Relaxed point defects in Y2Ta3Ge4 (Pnma)

Each is one defect in a periodic cell, named by the atoms that it adds and removes. Nearby atoms may have rearranged, and its site needn't be the most stable one. Unless it was free, the lattice is the bulk crystal's, which may come from another functional.

One Y vacancy (Ge32Ta24Y15), relaxed in r2SCAN:
71
Lattice="-6.9756 0 7.1485 0 0 14.2969 0 13.4628 28.5939" pbc="T T T"
Ge -1.211 0.582 3.871
Ge -4.719 0.551 6.877
Y -3.481 1.277 9.484
Ta -1.136 3.369 10.838
Ge -1.161 0.586 10.931
Ge -3.757 3.384 11.586
Ta -5.817 1.705 11.95
Ta -2.377 1.698 13.054
Ge -0.283 3.359 13.438
Ge -4.838 0.607 14.121
Ta -4.63 3.346 14.184
Ge -2.134 3.356 15.273
Y -0.024 1.278 15.55
Y -0.027 5.443 15.536
Y -3.532 1.281 16.633
Y -3.538 5.429 16.619
Ge -5.717 3.208 16.802
Ta -1.147 3.367 17.981
Ge -1.237 6.159 18.146
Ge -3.79 3.392 18.706
Ta -5.849 1.719 19.109
Ta -5.875 5.018 19.097
Ta -2.42 1.722 20.211
Ta -2.35 5.006 20.241
Ge -0.265 3.291 20.617
Ge -4.703 6.16 21.156
Ta -4.621 3.362 21.338
Ge -2.257 7.293 21.727
Ge -2.053 3.303 22.433
Y -0.015 5.442 22.683
Ta -4.594 8.437 22.673
Y -3.499 5.431 23.756
Ta -1.1 8.449 23.787
Ge -5.609 3.356 24.037
Ge -5.748 7.279 24.737
Ge -1.217 6.172 25.295
Ge -1.348 10.109 25.996
Ta -5.888 5.016 26.249
Y -3.458 8.016 26.259
Ta -2.363 5.036 27.368
Y -6.945 8.015 27.352
Ge -4.841 10.106 27.612
Ge -4.707 6.158 28.304
Ta -2.337 10.099 28.701
Ge -2.268 7.295 28.879
Ge -6.687 10.114 29.459
Ta -4.602 8.438 29.818
Ta -4.578 11.753 29.837
Ta -1.103 8.44 30.944
Ta -1.118 11.762 30.938
Ge -3.201 10.087 31.309
Ge -5.747 7.284 31.887
Ta -5.824 10.096 32.064
Ge -1.342 10.119 33.158
Y -3.452 8.012 33.413
Y -3.481 12.184 33.391
Y -6.947 8.009 34.499
Y -6.948 12.19 34.5
Ge -4.843 10.096 34.759
Ta -2.342 10.098 35.846
Ge -2.318 12.899 36.023
Ge -6.698 10.097 36.605
Ta -4.614 11.75 36.972
Ta -1.12 11.776 38.083
Ge -3.205 10.105 38.454
Ge -5.754 12.898 39.043
Ta -5.827 10.097 39.213
Y -3.46 12.202 40.566
Y -6.963 12.235 41.704
Ge -2.282 12.918 43.165
Ge -5.779 12.932 46.144

One Ta vacancy (Ge32Ta23Y16), relaxed in r2SCAN:
71
Lattice="-6.9756 0 7.1485 0 0 14.2969 0 13.4628 28.5939" pbc="T T T"
Ge -1.207 0.562 3.871
Ge -4.69 0.604 6.902
Y -0.026 1.292 8.387
Y -3.512 1.278 9.475
Ta -1.147 3.368 10.825
Ge -1.219 0.558 11.017
Ge -3.76 3.366 11.571
Ta -5.84 1.699 11.911
Ta -2.384 1.708 13.078
Ge -0.28 3.357 13.428
Ge -4.709 0.566 14.008
Ta -4.631 3.363 14.183
Ge -2.137 3.372 15.277
Y -0.035 1.293 15.543
Y -0.034 5.456 15.534
Y -3.51 1.284 16.635
Y -3.517 5.454 16.628
Ge -5.622 3.365 16.895
Ta -1.143 3.36 17.972
Ge -1.225 6.16 18.153
Ge -3.759 3.367 18.736
Ta -5.839 1.693 19.109
Ta -5.868 5.021 19.108
Ta -2.381 1.697 20.233
Ta -2.378 5.029 20.232
Ge -0.277 3.362 20.568
Ge -4.705 6.179 21.171
Ta -4.631 3.386 21.34
Ge -2.266 7.307 21.731
Ge -2.138 3.37 22.435
Y -0.027 5.447 22.687
Y -3.508 5.469 23.782
Ta -1.12 8.451 23.8
Ge -5.616 3.378 24.029
Ge -5.767 7.321 24.727
Ge -1.215 6.179 25.305
Ge -1.376 10.098 25.966
Ta -5.86 5.03 26.228
Y -3.459 8.031 26.235
Ta -2.377 5.02 27.36
Y -6.94 7.983 27.355
Ge -4.845 10.092 27.615
Ge -4.705 6.165 28.306
Ta -2.334 10.097 28.695
Ge -2.272 7.292 28.85
Ge -6.685 10.086 29.455
Ta -4.598 8.431 29.824
Ta -4.593 11.752 29.819
Ta -1.143 8.423 30.929
Ta -1.147 11.734 30.974
Ge -3.22 10.085 31.311
Ge -5.774 7.295 31.889
Ta -5.826 10.092 32.067
Ge -1.354 10.073 33.166
Y -3.467 7.994 33.411
Y -3.451 12.183 33.399
Y -6.942 8.044 34.51
Y -6.953 12.157 34.484
Ge -4.819 10.119 34.785
Ta -2.306 10.084 35.842
Ge -2.264 12.899 36.034
Ge -6.667 10.123 36.652
Ta -4.57 8.502 36.977
Ta -1.081 11.766 38.071
Ge -3.294 10.298 38.341
Ge -5.828 12.851 38.984
Ta -5.863 10.104 39.22
Y -3.478 12.188 40.579
Y -6.96 12.186 41.665
Ge -2.253 12.903 43.181
Ge -5.747 12.904 46.177

One Ge vacancy (Ge31Ta24Y16), relaxed in r2SCAN:
71
Lattice="-6.9756 0 7.1485 0 0 14.2969 0 13.4628 28.5939" pbc="T T T"
Ge -1.202 0.567 3.843
Ge -4.708 0.592 6.868
Y -0.043 1.278 8.397
Y -3.561 1.316 9.49
Ta -1.169 3.366 10.835
Ge -1.252 0.568 10.999
Ge -3.84 3.366 11.567
Ta -5.894 1.762 11.995
Ta -2.379 1.728 13.071
Ta -2.379 5.004 13.071
Ge -0.262 3.366 13.447
Ge -4.703 0.57 14.009
Ta -4.637 3.366 14.227
Ge -2.11 3.366 15.282
Y -0.003 1.315 15.545
Y -0.003 5.416 15.545
Y -3.512 1.278 16.621
Y -3.512 5.453 16.621
Ge -5.634 3.366 16.881
Ta -1.111 3.366 18.013
Ge -1.202 6.165 18.14
Ge -3.76 3.366 18.693
Ta -5.875 1.709 19.068
Ta -5.875 5.023 19.068
Ta -2.374 1.709 20.19
Ta -2.374 5.022 20.19
Ge -0.306 3.366 20.632
Ta -4.612 3.366 21.242
Ge -4.708 6.139 21.165
Ge -2.276 7.285 21.731
Ge -2.182 3.366 22.433
Y -0.043 5.453 22.694
Ta -4.604 8.431 22.68
Y -3.561 5.415 23.787
Ta -1.111 8.436 23.79
Ge -5.747 7.254 24.742
Ge -1.252 6.163 25.296
Ge -1.34 10.097 25.998
Ta -5.894 4.969 26.292
Y -3.451 8.015 26.264
Y -6.949 8.002 27.353
Ge -4.837 10.097 27.609
Ge -4.703 6.161 28.306
Ta -2.332 10.097 28.694
Ge -2.249 7.288 28.877
Ge -6.692 10.097 29.455
Ta -4.59 8.441 29.812
Ta -4.59 11.753 29.812
Ta -1.093 8.433 30.945
Ta -1.093 11.761 30.945
Ge -3.193 10.097 31.298
Ge -5.748 7.297 31.877
Ta -5.819 10.097 32.057
Ge -1.345 10.097 33.154
Y -3.459 8.009 33.407
Y -3.459 12.185 33.407
Y -6.942 8.006 34.496
Y -6.942 12.188 34.496
Ge -4.832 10.097 34.763
Ta -2.333 10.097 35.845
Ge -2.276 12.909 36.028
Ge -6.692 10.097 36.601
Ta -4.604 11.763 36.977
Ta -1.111 11.759 38.087
Ge -3.204 10.097 38.449
Ge -5.747 12.94 39.039
Ta -5.821 10.097 39.208
Y -3.451 12.179 40.561
Y -6.949 12.192 41.65
Ge -2.249 12.906 43.174
Ge -5.748 12.897 46.174
